Relaxed structures: P63/mcm Ti5Si3(0001) on P-3m1 SrZn2As2(0001)

1 cell of Ti5Si3(0001) on 3 of SrZn2As2(0001), with [2-1-10] along [1-100]; the film is strained by −2.2% and −2.2% in the plane and +1.1% along its normal. The learned potential PET-MAD placed the film on the substrate, for up to three pairs of terminations. DFT then relaxed up to 6 Å on each side of the interface, with the rest of the substrate held and the rest of the film rigid, and the same atoms of each slab alone.

The interface (24 As, 15 Si, 12 Sr, 25 Ti and 24 Zn atoms), relaxed in r2SCAN+rVV10:
100
Lattice="0 7.2785 0 -6.3034 -3.6392 0 0 0 53.76" pbc="T T F"
Zn -4.203 -2.426 7.155
Zn -2.102 1.214 7.155
Zn -0.001 4.853 7.155
As -2.104 -1.214 7.503
As -4.205 2.425 7.503
As -0.003 2.425 7.503
Sr -4.202 0.004 9.609
Sr 0 0.004 9.609
Sr -2.101 3.643 9.609
As -4.202 -2.426 11.58
As -2.101 1.213 11.58
As 0 4.852 11.58
Zn -2.101 -1.213 12.3
Zn -4.202 2.426 12.3
Zn 0 2.426 12.3
Zn -4.202 -2.426 14.168
Zn -2.101 1.213 14.168
Zn 0 4.852 14.168
As -2.101 -1.213 14.889
As -4.202 2.426 14.889
As 0 2.426 14.889
Sr -4.202 0 16.858
Sr 0 0 16.858
Sr -2.101 3.639 16.858
As -4.202 -2.426 18.827
As -2.101 1.213 18.827
As 0 4.852 18.827
Zn -2.101 -1.213 19.547
Zn -4.202 2.426 19.547
Zn 0 2.426 19.547
Zn -4.202 -2.426 21.415
Zn -2.101 1.213 21.415
Zn 0 4.852 21.415
As -2.101 -1.213 22.136
As -4.202 2.426 22.136
As 0 2.426 22.136
Sr -4.202 0 24.105
Sr 0 0 24.105
Sr -2.101 3.639 24.105
As -4.202 -2.426 26.074
As -2.101 1.213 26.074
As 0 4.852 26.074
Zn -2.101 -1.213 26.794
Zn -4.202 2.426 26.794
Zn 0 2.426 26.794
Zn -4.202 -2.426 28.662
Zn -2.101 1.213 28.662
Zn 0 4.852 28.662
As -2.1 -1.213 29.378
As -4.203 2.426 29.378
As 0 2.424 29.378
Sr -4.203 -0.002 31.323
Sr -2.102 3.637 31.323
Sr 0 7.277 31.319
As -2.258 1.3 33.374
As -0.002 4.668 33.377
As -4.047 4.941 33.376
Zn -0.002 1.582 34.341
Zn -4.931 2.843 34.34
Zn -1.376 6.482 34.34
Ti -4.203 -0.005 34.929
Ti -2.102 3.636 34.929
Si -3.812 2.196 36.425
Si -0.002 2.875 36.426
Si -2.495 5.835 36.426
Ti -1.593 0.915 36.49
Ti -4.716 4.551 36.491
Ti 0 5.441 36.492
Ti -4.204 -0.004 37.586
Ti -2.103 3.635 37.586
Si -2.498 1.437 38.933
Ti -0.002 1.794 38.905
Ti -4.745 2.735 38.903
Si -0.002 4.392 38.934
Si -3.809 5.077 38.934
Ti -1.559 6.375 38.905
Ti -4.204 -0.004 40.209
Ti -2.103 3.635 40.209
Ti -4.742 -2.737 41.5
Ti -1.569 0.896 41.501
Ti -6.302 1.828 41.499
Si -3.826 2.204 41.499
Si -0.002 2.86 41.5
Si -2.481 5.842 41.499
Ti -4.203 -0.003 42.788
Ti -2.105 3.634 42.789
Ti -0.001 1.797 44.044
Ti -4.749 2.736 44.044
Ti -1.561 6.375 44.044
Si -2.493 1.435 44.081
Si -0.003 4.399 44.076
Si -3.815 5.074 44.079
Ti -4.207 -0.002 45.487
Ti -2.101 3.637 45.488
Ti -4.777 -2.757 46.493
Ti -1.528 0.878 46.492
Ti -0.001 5.512 46.489
Si -3.835 2.211 46.597
Si -0.003 2.85 46.603
Si -2.472 5.85 46.598

The strained slab of P63/mcm Ti5Si3(0001) alone (15 Si and 25 Ti atoms), relaxed in r2SCAN+rVV10:
40
Lattice="0 7.2785 0 -6.3034 -3.6392 0 0 0 25.6" pbc="T T F"
Ti -4.201 -0.006 7.009
Ti -2.103 3.633 7.008
Si -3.812 2.194 8.197
Si -0.001 2.869 8.195
Si -2.49 5.835 8.199
Ti -1.57 0.9 8.502
Ti -4.73 4.542 8.5
Ti -0.001 5.456 8.503
Ti -4.204 -0.006 9.564
Ti -2.102 3.634 9.564
Si -2.482 1.426 10.923
Ti -0.002 1.806 10.902
Ti -4.737 2.728 10.901
Si -0.001 4.409 10.924
Si -3.825 5.065 10.923
Ti -1.571 6.367 10.902
Ti -4.204 -0.007 12.183
Ti -2.103 3.634 12.183
Ti -4.742 -2.738 13.476
Ti -1.569 0.895 13.477
Ti -6.302 1.826 13.475
Si -3.826 2.203 13.476
Si -0.002 2.858 13.476
Si -2.481 5.84 13.476
Ti -4.203 -0.005 14.764
Ti -2.105 3.632 14.765
Ti -0.001 1.795 16.021
Ti -4.749 2.734 16.02
Ti -1.561 6.373 16.02
Si -2.493 1.433 16.058
Si -0.003 4.398 16.052
Si -3.815 5.072 16.056
Ti -4.207 -0.004 17.464
Ti -2.101 3.635 17.464
Ti -1.528 0.876 18.468
Ti -4.777 4.52 18.47
Ti -0.001 5.51 18.466
Si -3.835 2.209 18.573
Si -0.003 2.848 18.58
Si -2.472 5.848 18.574

The interface (24 As, 15 Si, 12 Sr, 25 Ti and 24 Zn atoms), relaxed in r2SCAN+rVV10:
100
Lattice="0 7.2785 0 -6.3034 -3.6392 0 0 0 53.76" pbc="T T F"
Zn -4.203 -2.426 6.583
Zn -2.102 1.214 6.583
Zn -0.001 4.853 6.583
As -2.104 -1.214 6.931
As -4.205 2.425 6.931
As -0.003 2.425 6.931
Sr -4.202 0.004 9.037
Sr 0 0.004 9.037
Sr -2.101 3.643 9.037
As -4.202 -2.426 11.008
As -2.101 1.213 11.008
As 0 4.852 11.008
Zn -2.101 -1.213 11.728
Zn -4.202 2.426 11.728
Zn 0 2.426 11.728
Zn -4.202 -2.426 13.596
Zn -2.101 1.213 13.596
Zn 0 4.852 13.596
As -2.101 -1.213 14.316
As -4.202 2.426 14.316
As 0 2.426 14.316
Sr -4.202 0 16.286
Sr 0 0 16.286
Sr -2.101 3.639 16.286
As -4.202 -2.426 18.255
As -2.101 1.213 18.255
As 0 4.852 18.255
Zn -2.101 -1.213 18.975
Zn -4.202 2.426 18.975
Zn 0 2.426 18.975
Zn -4.202 -2.426 20.843
Zn -2.101 1.213 20.843
Zn 0 4.852 20.843
As -2.101 -1.213 21.563
As -4.202 2.426 21.563
As 0 2.426 21.563
Sr -4.202 0 23.532
Sr 0 0 23.532
Sr -2.101 3.639 23.532
As -4.202 -2.426 25.502
As -2.101 1.213 25.502
As 0 4.852 25.502
Zn -2.101 -1.213 26.222
Zn -4.202 2.426 26.222
Zn 0 2.426 26.222
Zn -4.202 -2.426 28.09
Zn -2.101 1.213 28.09
Zn 0 4.852 28.09
As -6.295 -1.216 28.806
As -2.104 -1.204 28.806
As -4.21 2.419 28.806
Sr -2.102 3.638 30.706
Sr -4.204 -0.001 30.802
Sr -0.001 -0.001 30.765
As -2.178 1.353 32.79
As -0.089 4.717 32.79
As -4.047 4.844 32.79
Zn -6.185 -1.562 33.523
Zn -1.869 -0.938 33.52
Zn -4.565 2.492 33.523
Ti -2.102 3.635 34.327
Ti -1.534 0.907 35.668
Ti -4.753 4.508 35.669
Ti -0.025 5.493 35.665
Si -2.519 -1.441 35.799
Si -6.294 -0.743 35.802
Si -3.802 2.175 35.801
Ti -4.204 -0.004 36.865
Ti -2.105 3.638 36.913
Si -3.822 -2.196 38.208
Si -6.298 0.761 38.205
Si -2.499 1.428 38.207
Ti -0.012 1.791 38.245
Ti -4.75 2.746 38.245
Ti -1.554 6.372 38.244
Ti -4.207 -0.002 39.506
Ti -2.104 3.637 39.492
Ti -4.745 -2.735 40.794
Ti -1.571 0.898 40.795
Si -3.828 2.206 40.794
Si -0.004 2.862 40.794
Ti -0.001 5.469 40.793
Si -2.484 5.843 40.794
Ti -4.206 -0.001 42.075
Ti -2.107 3.636 42.08
Si -3.832 -2.192 43.342
Si -6.292 0.768 43.343
Si -2.499 1.418 43.347
Ti -0.01 1.804 43.369
Ti -4.74 2.738 43.368
Ti -1.567 6.367 43.37
Ti -2.107 3.64 44.647
Ti -4.209 -0.001 44.782
Ti -1.532 0.899 45.754
Ti -4.765 4.512 45.753
Ti -0.02 5.509 45.751
Si -3.8 2.2 46.007
Si -0.015 2.892 46.009
Si -2.504 5.826 46.01
Ti -2.109 3.641 47.179

The strained slab of P63/mcm Ti5Si3(0001) alone (15 Si and 25 Ti atoms), relaxed in r2SCAN+rVV10:
40
Lattice="0 7.2785 0 -6.3034 -3.6392 0 0 0 25.92" pbc="T T F"
Ti -2.107 3.635 6.548
Si -2.481 -1.427 7.693
Si -6.301 -0.789 7.69
Si -3.836 2.2 7.697
Ti -1.572 0.918 7.999
Ti -4.721 4.533 8.002
Ti -0.019 5.456 8.002
Ti -4.209 -0.007 8.939
Ti -2.103 3.636 9.077
Si -3.831 -2.192 10.403
Si -6.289 0.765 10.404
Si -2.5 1.415 10.401
Ti -0.012 1.809 10.372
Ti -4.734 2.735 10.373
Ti -1.572 6.36 10.372
Ti -4.207 -0.004 11.674
Ti -2.105 3.635 11.661
Ti -4.745 -2.737 12.963
Ti -1.572 0.896 12.964
Si -3.829 2.204 12.962
Si -0.005 2.86 12.963
Ti -0.001 5.467 12.962
Si -2.484 5.841 12.962
Ti -4.206 -0.003 14.244
Ti -2.107 3.634 14.248
Si -3.833 -2.194 15.511
Si -6.293 0.765 15.512
Si -2.499 1.416 15.516
Ti -0.01 1.802 15.538
Ti -4.741 2.736 15.536
Ti -1.568 6.365 15.539
Ti -2.107 3.637 16.816
Ti -4.21 -0.003 16.95
Ti -1.532 0.897 17.923
Ti -4.766 4.51 17.922
Ti -0.021 5.507 17.92
Si -3.8 2.198 18.175
Si -0.015 2.889 18.177
Si -2.505 5.824 18.179
Ti -2.109 3.638 19.348

The interface (24 As, 15 Si, 12 Sr, 25 Ti and 24 Zn atoms), relaxed in r2SCAN+rVV10:
100
Lattice="0 7.2785 0 -6.3034 -3.6392 0 0 0 53.76" pbc="T T F"
Zn -4.203 -2.426 6.724
Zn -2.102 1.214 6.724
Zn -0.001 4.853 6.724
As -2.104 -1.214 7.072
As -4.205 2.425 7.072
As -0.003 2.425 7.072
Sr -4.202 0.004 9.178
Sr 0 0.004 9.178
Sr -2.101 3.643 9.178
As -4.202 -2.426 11.149
As -2.101 1.213 11.149
As 0 4.852 11.149
Zn -2.101 -1.213 11.869
Zn -4.202 2.426 11.869
Zn 0 2.426 11.869
Zn -4.202 -2.426 13.738
Zn -2.101 1.213 13.738
Zn 0 4.852 13.738
As -2.101 -1.213 14.458
As -4.202 2.426 14.458
As 0 2.426 14.458
Sr -4.202 0 16.427
Sr 0 0 16.427
Sr -2.101 3.639 16.427
As -4.202 -2.426 18.396
As -2.101 1.213 18.396
As 0 4.852 18.396
Zn -2.101 -1.213 19.116
Zn -4.202 2.426 19.116
Zn 0 2.426 19.116
Zn -4.202 -2.426 20.984
Zn -2.101 1.213 20.984
Zn 0 4.852 20.984
As -2.101 -1.213 21.705
As -4.202 2.426 21.705
As 0 2.426 21.705
Sr -4.202 0 23.674
Sr 0 0 23.674
Sr -2.101 3.639 23.674
As -4.202 -2.426 25.643
As -2.101 1.213 25.643
As 0 4.852 25.643
Zn -2.101 -1.213 26.363
Zn -4.202 2.426 26.363
Zn 0 2.426 26.363
Zn -4.202 -2.426 28.231
Zn -2.101 1.213 28.231
Zn 0 4.852 28.231
As -2.101 -1.214 28.946
As -4.202 2.426 28.935
As 0 2.426 28.946
Sr -4.203 -0.004 30.901
Sr -0.003 0 30.901
Sr -2.099 3.639 30.901
As -4.203 -2.414 32.872
As -2.089 1.203 32.871
As -0.014 4.843 32.872
Zn -4.203 2.424 33.46
Zn -0.002 2.424 33.893
Zn -2.103 6.063 33.893
Ti -5.815 1.492 35.417
Ti -2.591 1.492 35.417
Ti -4.204 4.285 35.417
Si -4.202 -0.387 35.663
Si -0.334 0.189 35.665
Si -1.77 3.827 35.662
Ti 0 2.424 36.704
Ti -2.102 6.06 36.704
Si -4.203 -1.974 38.023
Si -1.704 0.98 38.022
Si -0.396 4.621 38.023
Ti -4.202 0.629 38.129
Ti -5.753 3.317 38.13
Ti -2.649 3.319 38.129
Ti 0.001 2.422 39.355
Ti -2.102 6.061 39.355
Si -4.203 -0.441 40.661
Si -0.379 0.215 40.662
Ti -5.769 1.522 40.661
Ti -2.639 1.516 40.66
Si -1.722 3.853 40.661
Ti -4.198 4.229 40.662
Ti -6.302 -1.217 41.949
Ti -2.103 6.062 41.948
Si -4.202 -1.991 43.203
Ti -4.201 0.616 43.242
Si -1.719 0.989 43.201
Ti -5.766 3.323 43.242
Ti -2.638 3.324 43.241
Si -0.381 4.628 43.202
Ti -6.303 -1.217 44.554
Ti -2.103 6.063 44.555
Ti -5.756 1.528 45.646
Ti -2.653 1.526 45.645
Ti -4.202 4.215 45.645
Si -4.204 -0.465 45.9
Si -0.402 0.229 45.899
Si -1.702 3.866 45.901
Ti 0 2.425 47.111
Ti -2.102 6.063 47.111

The strained slab of P63/mcm Ti5Si3(0001) alone (15 Si and 25 Ti atoms), relaxed in r2SCAN+rVV10:
40
Lattice="0 7.2785 0 -6.3034 -3.6392 0 0 0 25.6" pbc="T T F"
Si -4.204 -0.409 6.947
Si -0.347 0.191 6.946
Si -1.758 3.83 6.938
Ti -5.785 1.504 7.16
Ti -2.623 1.505 7.157
Ti -4.204 4.245 7.157
Ti -0.005 2.419 8.103
Ti -2.101 6.054 8.104
Si -4.204 -1.978 9.549
Si -1.708 0.976 9.548
Ti -4.204 0.613 9.57
Ti -5.765 3.319 9.569
Ti -2.642 3.319 9.566
Si -0.397 4.616 9.553
Ti -0.002 2.416 10.832
Ti -2.103 6.057 10.832
Si -4.205 -0.446 12.127
Si -0.381 0.21 12.128
Ti -5.771 1.517 12.127
Ti -2.641 1.51 12.127
Si -1.724 3.848 12.127
Ti -4.2 4.224 12.129
Ti -0.001 2.418 13.415
Ti -2.105 6.057 13.414
Si -4.204 -1.996 14.669
Ti -4.203 0.611 14.709
Si -1.721 0.984 14.668
Ti -5.768 3.318 14.708
Ti -2.64 3.319 14.708
Si -0.383 4.623 14.669
Ti -0.001 2.418 16.02
Ti -2.105 6.058 16.021
Ti -5.758 1.523 17.112
Ti -2.655 1.521 17.111
Ti -4.204 4.21 17.111
Si -4.205 -0.47 17.366
Si -0.404 0.224 17.365
Si -1.704 3.861 17.368
Ti -0.002 2.42 18.578
Ti -2.104 6.058 18.578
